Relaxed structures from a DFT study of one Sr atom on free-standing monolayer h-BN with a single B vacancy

They can include metastable forms and reference structures, such as a clean host or a free molecule. Learned potentials proposed many of the starting structures, and made any amorphous part.

A slab (B35N36Sr, net moment 1 μB), relaxed in r2SCAN+rVV10:
72
Lattice="14.9964 0 0 -7.4982 12.9873 0 0 0 14" pbc="T T F"
N 1.241 7.932 5.72
B -0.008 8.654 5.731
B 2.492 8.655 5.75
N -0.01 10.098 5.721
B 5.011 0.005 5.824
B 7.502 0.001 5.777
N 5.01 1.449 5.827
N 7.506 1.445 5.819
B 6.259 2.17 5.816
N 3.759 3.616 5.827
N 6.257 3.613 5.835
B 2.509 4.339 5.824
B 5.008 4.337 5.816
N -0.005 5.767 5.81
N 2.501 5.777 5.759
N 5.004 5.779 5.818
B -1.255 6.489 5.824
B 1.245 6.49 5.754
B 3.751 6.498 5.775
N -1.258 7.933 5.777
N 3.744 7.935 5.782
B -2.507 8.657 5.824
N -2.508 10.101 5.81
N 2.485 10.094 5.781
B -1.256 10.822 5.754
B 1.242 10.82 5.75
N -1.246 12.266 5.76
N 1.245 12.263 5.784
B 3.761 2.173 5.879
B 8.758 2.163 5.901
N 1.264 3.626 5.92
N 8.753 3.608 5.923
B -0.002 4.325 5.916
B 7.505 4.334 5.886
N -2.502 5.768 5.9
N 7.5 5.777 5.922
N 9.997 5.772 5.948
B 6.251 6.504 5.899
B 11.245 6.493 5.914
N -3.755 7.938 5.899
B 4.989 8.659 5.911
B -3.755 10.825 5.915
B 3.731 10.813 5.938
N -3.727 12.27 5.919
B 2.494 12.98 5.912
N 10.001 1.438 5.983
N 2.521 1.457 6.026
N -1.25 3.601 6.026
N 11.251 3.597 6.025
B 10.003 4.325 5.96
B 12.497 4.322 5.983
B 8.746 6.502 5.959
N 6.246 7.943 5.982
N 8.74 7.947 6.023
B 9.991 8.663 5.982
N -5.006 10.105 6.025
N 4.972 10.083 6.02
N 3.719 12.253 6.021
B 2.528 0.006 6.103
B 11.259 2.146 6.103
B 1.269 2.188 6.105
B 7.487 8.679 6.101
B 13.754 2.148 6.241
B 8.737 10.838 6.238
N 12.497 1.419 6.317
N 7.476 10.114 6.315
N 0.048 1.565 6.449
B 6.17 10.82 6.408
N -6.12 12.247 6.446
B 4.957 12.921 6.408
N 6.044 12.148 6.86
Sr 0.077 0.044 8.28

A slab (B35N36Sr, net moment 1 μB), relaxed in r2SCAN+rVV10:
72
Lattice="14.9964 0 0 -7.4982 12.9873 0 0 0 14" pbc="T T F"
B -1.252 6.501 5.748
B 1.248 6.501 5.75
N -1.253 7.946 5.717
N 1.249 7.946 5.719
B -2.503 8.663 5.75
B -0.002 8.666 5.729
N -2.501 5.777 5.781
N -0.002 5.787 5.78
N 2.497 5.777 5.784
N 4.994 5.763 5.819
N 7.496 5.761 5.834
N 9.999 5.763 5.816
B 3.745 6.489 5.777
B 6.245 6.481 5.815
B 8.748 6.481 5.813
B 11.247 6.489 5.773
N -3.749 7.932 5.755
N 3.745 7.932 5.76
N 6.245 7.923 5.826
N 8.747 7.923 5.823
B 4.994 8.644 5.825
B 9.998 8.644 5.819
B 2.499 8.663 5.754
N -2.504 10.108 5.807
N -0.002 10.11 5.776
N 2.5 10.108 5.812
B -1.254 10.829 5.822
B 1.25 10.829 5.825
B 7.496 0.002 5.916
N 6.244 3.602 5.926
N 8.749 3.602 5.924
B -2.496 4.337 5.913
B -0.002 4.349 5.941
B 2.492 4.337 5.915
B 4.99 4.32 5.903
B 7.496 4.32 5.886
B 10.003 4.321 5.9
B 7.496 8.643 5.876
N -4.993 10.079 5.915
N 4.989 10.079 5.923
B -3.755 10.826 5.913
B 3.751 10.826 5.919
N -1.255 12.27 5.9
N 1.251 12.27 5.902
B 4.99 0.003 5.984
B 10.003 0.003 5.986
N 4.985 1.444 6.028
N 7.496 1.443 5.951
N 10.008 1.444 6.028
B 6.24 2.161 5.963
B 8.753 2.161 5.962
N -1.254 3.639 6.024
N 1.25 3.639 6.025
N 3.741 3.606 5.987
N 11.252 3.606 5.984
N 7.496 10.075 6.026
N -3.757 12.269 6.025
N 3.753 12.269 6.031
B 3.724 2.163 6.107
B 11.269 2.163 6.105
B 6.237 10.793 6.106
B 8.756 10.794 6.102
B 2.479 0.001 6.242
B 12.513 0.002 6.244
N 2.475 1.454 6.322
N 12.517 1.455 6.32
B -1.215 2.233 6.414
B 1.211 2.233 6.415
N -6.17 12.162 6.447
N 6.165 12.162 6.452
N -0.002 1.679 6.868
Sr 7.502 12.893 8.283
